Relaxed structures from a DFT study of gaseous SiN; name: silicon mononitride

They can include metastable forms and fragments. An ion may have rearranged or come apart. Learned potentials proposed many of the starting structures.

The neutral form of the molecule with SMILES [Si]#N (1 N and 1 Si atoms, doublet), relaxed in ωB97X-D3(BJ):
2
pbc="F F F"
Si 0.79 0.111 -0.027
N -0.79 -0.111 0.027

The cation of the molecule with SMILES [Si]#N (1 N and 1 Si atoms, charge +1, triplet), relaxed in ωB97X-D3(BJ):
2
pbc="F F F"
Si 0.884 0.095 -0.039
N -0.884 -0.095 0.039

The anion of the molecule with SMILES [Si]#N (1 N and 1 Si atoms, charge -1, singlet), relaxed in ωB97X-D3(BJ):
2
pbc="F F F"
Si 0.776 0.118 -0.05
N -0.776 -0.118 0.05
